Relaxed point defects in CuBC4N4 (P-43m)

Each is one defect in a periodic cell, named by the atoms that it adds and removes. Nearby atoms may have rearranged, and its site needn't be the most stable one. Unless it was free, the lattice is the bulk crystal's, which may come from another functional.

Zn in place of one Cu atom (B8C32Cu7N32Zn, atomic moments summing to 0.5 μB), relaxed in HSE06:
80
Lattice="10.7706 0 0 0 10.7706 0 0 0 10.7706" pbc="T T T"
Cu 5.397 0.061 0.042
Cu 5.334 5.329 0.036
Cu 0.055 5.403 0.034
N 0.992 0.99 1.008
N 4.174 4.167 1.073
N 9.681 4.286 1.138
N 4.282 9.684 1.145
N 6.492 1.197 1.181
N 6.441 6.438 1.172
N 1.195 6.494 1.177
N 9.614 9.615 1.191
C 1.658 1.654 1.669
C 3.487 3.48 1.689
C 7.161 1.86 1.842
C 9.004 3.643 1.81
C 7.098 7.098 1.849
C 1.857 7.16 1.841
C 8.935 8.934 1.84
C 3.641 9.004 1.815
B 2.571 2.567 2.581
B 8.092 2.756 2.736
B 8.023 8.022 2.725
B 2.752 8.09 2.738
C 3.486 1.675 3.496
C 1.677 3.48 3.496
C 9.005 1.833 3.624
C 8.956 7.128 3.618
C 1.83 9.002 3.627
C 7.134 8.954 3.622
C 7.22 3.678 3.659
C 3.674 7.214 3.658
N 4.173 1.055 4.179
N 1.054 4.166 4.177
N 9.684 1.161 4.266
N 6.585 4.357 4.336
N 9.65 6.477 4.263
N 4.354 6.579 4.333
N 1.158 9.681 4.269
N 6.482 9.65 4.266
Cu 5.334 0.019 5.344
Cu 0.018 5.326 5.34
Cu 0.054 0.055 5.382
Cu 5.491 5.49 5.477
N 1.161 6.432 6.447
N 1.195 1.194 6.477
N 6.438 1.158 6.451
N 9.651 4.247 6.486
N 4.253 9.646 6.485
N 4.35 4.347 6.56
N 6.609 6.61 6.6
N 9.729 9.734 6.553
C 7.098 1.834 7.109
C 1.855 1.856 7.147
C 8.951 3.607 7.137
C 1.837 7.092 7.104
C 3.616 8.944 7.135
C 3.672 3.672 7.197
C 7.272 7.278 7.261
C 9.082 9.09 7.255
B 8.02 2.715 8.033
B 2.718 8.014 8.029
B 2.75 2.753 8.074
B 8.18 8.19 8.172
C 8.929 1.821 8.942
C 1.828 8.926 8.938
C 3.64 1.834 8.989
C 1.829 3.644 8.987
C 7.128 3.612 8.964
C 3.616 7.122 8.96
C 9.087 7.281 9.075
C 7.271 9.094 9.077
N 9.611 1.174 9.623
N 1.19 9.614 9.622
N 4.283 1.166 9.671
N 6.475 4.249 9.665
N 1.161 4.288 9.666
N 4.252 6.47 9.662
N 9.737 6.578 9.716
N 6.57 9.742 9.722
Zn 10.546 10.537 10.551

Zn in place of one Cu atom (B8C32Cu7N32Zn, charge -1), loosely relaxed in HSE06:
80
Lattice="10.7706 0 0 0 10.7706 0 0 0 10.7706" pbc="T T T"
Cu 5.363 0.024 0.015
Cu 5.398 5.391 0.127
N 1.048 1.023 1.049
N 6.532 1.128 1.114
N 4.222 4.227 1.14
N 1.12 6.537 1.108
N 9.695 4.274 1.156
N 9.628 9.627 1.158
N 4.268 9.695 1.174
N 6.49 6.492 1.288
C 1.707 1.698 1.714
C 3.529 3.533 1.743
C 7.199 1.789 1.779
C 9.013 3.612 1.804
C 1.783 7.195 1.78
C 3.607 9.007 1.816
C 7.166 7.17 1.928
C 8.996 8.995 1.893
B 2.605 2.606 2.615
B 8.095 2.701 2.693
B 2.696 8.085 2.7
B 8.093 8.096 2.805
C 3.532 1.737 3.543
C 1.724 3.528 3.536
C 9.005 1.804 3.604
C 7.177 3.604 3.598
C 3.603 7.166 3.601
C 1.8 8.992 3.615
C 9.021 7.193 3.694
C 7.195 9.032 3.691
N 4.228 1.138 4.236
N 1.118 4.221 4.225
N 9.681 1.155 4.271
N 6.517 4.268 4.265
N 4.273 6.51 4.268
N 9.723 6.521 4.309
N 1.152 9.67 4.282
N 6.529 9.74 4.304
Cu 5.404 0.124 5.395
Cu 0.108 5.394 5.393
Cu 5.419 5.409 5.394
Cu 10.766 10.768 5.384
N 9.607 9.628 6.428
N 1.116 1.117 6.524
N 6.501 1.275 6.503
N 4.278 4.273 6.49
N 9.716 4.314 6.518
N 1.275 6.49 6.487
N 6.551 6.525 6.514
N 4.326 9.712 6.505
C 3.606 3.608 7.146
C 1.785 1.79 7.176
C 7.173 1.919 7.181
C 9.019 3.698 7.194
C 1.929 7.158 7.16
C 7.199 7.197 7.193
C 3.714 9.001 7.17
C 9.052 9.078 7.292
B 2.699 2.709 8.065
B 8.096 2.807 8.101
B 2.827 8.073 8.076
B 8.122 8.146 8.142
C 3.608 1.821 8.987
C 9.001 1.903 9.005
C 1.808 3.624 8.979
C 7.194 3.694 9.032
C 3.712 7.17 9.006
C 1.933 8.982 8.985
C 7.209 9.044 9.049
C 9.042 7.281 9.071
N 9.637 1.169 9.637
N 9.602 6.423 9.622
N 1.207 9.622 9.622
N 6.396 9.628 9.633
N 4.264 1.18 9.681
N 1.164 4.283 9.667
N 6.526 4.309 9.738
N 4.326 6.509 9.719
Zn 9.862 9.821 9.807
Cu 0.002 5.387 10.765
